Relaxed crystal structures

SrAl2 (P4/nmm), relaxed in r2SCAN:
{"group": "P4/nmm", "origin": 2, "cell": {"a": 4.477, "c": 7.866}, "sites": [["Sr", "2c", 0.25, 0.25, 0.6756], ["Al", "2a", 0.75, 0.25, 0], ["Al", "2c", 0.25, 0.25, 0.2028]]}

AcAl2 (P4/nmm), relaxed in r2SCAN:
{"group": "P4/nmm", "origin": 2, "cell": {"a": 4.514, "c": 7.847}, "sites": [["Ac", "2c", 0.25, 0.25, 0.6694], ["Al", "2a", 0.75, 0.25, 0], ["Al", "2c", 0.25, 0.25, 0.1995]]}

BaLaAl6 (P4/nmm), relaxed in r2SCAN:
{"group": "P4/nmm", "origin": 2, "cell": {"a": 4.497, "c": 18.92}, "sites": [["La", "2c", 0.25, 0.25, 0.0698], ["Ba", "2c", 0.25, 0.25, 0.6499], ["Al", "4f", 0.75, 0.25, 0.198], ["Al", "2b", 0.75, 0.25, 0.5], ["Al", "2c", 0.25, 0.25, 0.8887], ["Al", "2c", 0.25, 0.25, 0.2759], ["Al", "2c", 0.25, 0.25, 0.4213]]}

BaAcAl6 (P4/nmm), relaxed in r2SCAN:
{"group": "P4/nmm", "origin": 2, "cell": {"a": 4.552, "c": 19.111}, "sites": [["Ac", "2c", 0.25, 0.25, 0.0703], ["Ba", "2c", 0.25, 0.25, 0.6475], ["Al", "4f", 0.75, 0.25, 0.204], ["Al", "2b", 0.75, 0.25, 0.5], ["Al", "2c", 0.25, 0.25, 0.8799], ["Al", "2c", 0.25, 0.25, 0.2802], ["Al", "2c", 0.25, 0.25, 0.423]]}
